Relaxed structures: R-3m NaInSe2(10-14) on F-43m GaAs(110)

2 cells of NaInSe2(10-14) on 3 of GaAs(110), with [1-210] along [1-10]; the film is strained by +2.2% and +0.4% in the plane and −0.4% along its normal. The learned potential PET-MAD placed the film on the substrate, for up to three pairs of terminations. DFT then relaxed up to 6 Å on each side of the interface, with the rest of the substrate held and the rest of the film rigid, and the same atoms of each slab alone.

The interface (36 As, 36 Ga, 16 In, 16 Na and 32 Se atoms), relaxed in r2SCAN+rVV10:
136
Lattice="3.9949 0 0 0 16.9491 0 0 0 60.48" pbc="T T F"
As 3.987 1.229 7.737
As 3.987 6.878 7.737
As 3.987 12.528 7.737
Ga 1.99 2.421 8.406
Ga 1.99 8.071 8.406
Ga 1.99 13.72 8.406
Ga 3.994 0.015 9.89
Ga 3.994 5.665 9.89
Ga 3.994 11.314 9.89
As 1.995 4.246 9.99
As 1.995 9.896 9.99
As 1.995 15.546 9.99
As 3.994 1.387 11.956
Ga 1.997 2.811 11.987
As 3.994 7.037 11.956
Ga 1.997 8.46 11.987
As 3.994 12.687 11.956
Ga 1.997 14.11 11.987
Ga 0 0 13.969
As 1.998 4.237 13.969
Ga 0 5.65 13.969
As 1.998 9.887 13.969
Ga 0 11.299 13.969
As 1.998 15.537 13.969
As 0 1.412 15.967
Ga 1.998 2.825 15.967
As 0 7.062 15.967
Ga 1.998 8.475 15.967
As 0 12.712 15.967
Ga 1.998 14.124 15.967
Ga 0 0 17.964
As 1.998 4.237 17.964
Ga 0 5.65 17.964
As 1.998 9.887 17.964
Ga 0 11.299 17.964
As 1.998 15.537 17.964
As 0 1.412 19.962
Ga 1.998 2.825 19.962
As 0 7.062 19.962
Ga 1.998 8.475 19.962
As 0 12.712 19.962
Ga 1.998 14.124 19.962
Ga 0 0 21.959
As 1.998 4.237 21.959
Ga 0 5.65 21.959
As 1.998 9.887 21.959
Ga 0 11.299 21.959
As 1.998 15.537 21.959
As 0 1.412 23.956
Ga 1.998 2.825 23.956
As 0 7.062 23.956
Ga 1.998 8.475 23.956
As 0 12.712 23.956
Ga 1.998 14.124 23.956
As 1.997 4.26 25.883
Ga 0 5.614 25.895
As 1.998 9.942 25.913
Ga 0 11.358 26.036
As 1.997 15.483 26.025
Ga 0 16.932 25.968
Ga 1.997 8.343 27.719
As 3.994 1.582 27.822
Ga 1.997 2.96 27.922
As 0 6.996 27.871
Ga 1.997 14.124 28.128
As 3.994 12.666 28.201
Ga 3.994 0.177 29.746
Ga 3.994 5.529 29.839
As 1.997 9.524 29.791
As 1.997 4.183 29.991
Ga 3.994 10.848 29.957
As 1.997 15.759 29.964
Se 3.994 1.281 32.075
Se 3.994 6.613 32.193
In 1.997 8.479 32.264
Na 1.996 3.438 32.635
Se 3.994 10.528 32.559
Na 1.997 12.542 32.644
In 1.997 16.367 32.65
Se 3.994 14.528 32.916
Se 1.996 8.162 35.155
Na 3.994 1.9 35.415
Se 1.996 4.371 35.406
In 3.994 6.312 35.406
Na 3.994 10.573 35.444
Se 1.996 16.707 35.374
In 3.994 14.692 35.525
Se 1.996 12.754 35.628
Se 3.993 6.235 38.205
Se 3.993 14.71 38.205
Na 1.997 0.073 38.291
In 1.997 4.312 38.288
Na 1.997 8.548 38.291
In 1.997 12.787 38.288
Se 0.001 2.387 38.376
Se 0.001 10.862 38.376
In 3.994 2.359 41.145
Se 1.996 4.281 41.062
Na 0 6.594 41.147
In 3.994 10.833 41.145
Se 1.996 12.756 41.062
Na 0 15.069 41.147
Se 1.999 0.433 41.232
Se 1.999 8.908 41.232
Se 3.993 2.328 43.917
Se 3.993 10.802 43.917
In 1.997 0.405 44.001
Na 1.997 4.641 44.003
In 1.997 8.879 44.001
Na 1.997 13.115 44.003
Se 0.001 6.954 44.088
Se 0.001 15.429 44.088
Se 1.996 0.374 46.774
Se 1.996 8.848 46.774
Na 0 2.687 46.859
Se 1.999 5 46.944
In 3.994 6.926 46.857
Na 0 11.161 46.859
Se 1.999 13.475 46.944
In 3.994 15.4 46.857
Se 3.994 6.894 49.637
Se 3.994 15.369 49.637
Se 0.001 3.024 49.657
In 1.998 4.981 49.73
Se 0.001 11.498 49.657
In 1.998 13.456 49.73
Na 1.998 0.718 49.777
Na 1.998 9.193 49.777
In 0.004 2.845 52.301
In 0.004 11.32 52.301
Se 1.996 4.814 52.485
Se 1.996 13.288 52.485
Na 0.006 7.211 52.585
Na 0.006 15.686 52.585
Se 2.002 1.089 52.772
Se 2.002 9.563 52.772

The strained slab of R-3m NaInSe2(10-14) alone (16 In, 16 Na and 32 Se atoms), relaxed in r2SCAN+rVV10:
64
Lattice="3.9949 0 0 0 16.9491 0 0 0 33.6" pbc="T T F"
Se 3.989 1.637 6.594
Se 3.989 10.11 6.594
Na 1.992 3.997 6.762
Na 1.994 12.472 6.761
Se 3.989 6.402 6.874
Se 3.988 14.877 6.874
In 1.991 8.361 7.068
In 1.991 16.836 7.068
Na 3.989 2.033 9.59
In 3.988 6.242 9.641
Na 3.989 10.507 9.589
In 3.988 14.716 9.641
Se 1.991 4.329 9.717
Se 1.991 8.203 9.71
Se 1.991 12.803 9.717
Se 1.991 16.678 9.71
Se 3.987 6.224 12.431
Se 3.987 14.699 12.431
Na 1.991 0.063 12.517
In 1.991 4.302 12.514
Na 1.991 8.537 12.517
In 1.991 12.776 12.514
Se 3.99 2.376 12.602
Se 3.99 10.851 12.602
Se 1.99 4.271 15.287
Se 1.99 12.745 15.287
In 3.988 2.348 15.371
Na 3.989 6.583 15.373
In 3.988 10.822 15.371
Na 3.989 15.058 15.373
Se 1.992 0.422 15.458
Se 1.992 8.897 15.458
Se 3.987 2.317 18.144
Se 3.987 10.791 18.144
In 1.991 0.394 18.227
Na 1.991 4.63 18.229
In 1.991 8.869 18.227
Na 1.991 13.104 18.229
Se 3.99 6.943 18.314
Se 3.99 15.418 18.314
Se 1.99 0.363 21
Se 1.99 8.837 21
Na 3.989 2.676 21.085
In 3.988 6.915 21.083
Na 3.989 11.15 21.085
In 3.988 15.389 21.083
Se 1.992 4.989 21.17
Se 1.992 13.464 21.17
Se 3.99 3.013 23.884
Se 3.988 6.883 23.863
Se 3.99 11.488 23.884
Se 3.988 15.358 23.863
Na 1.992 0.707 24.003
In 1.992 4.97 23.956
Na 1.992 9.182 24.003
In 1.992 13.445 23.956
In 3.992 2.835 26.527
In 3.992 11.309 26.527
Se 1.99 4.803 26.711
Se 1.99 13.278 26.711
Na 0 7.2 26.811
Na 0 15.675 26.811
Se 1.996 1.078 26.998
Se 1.996 9.553 26.998
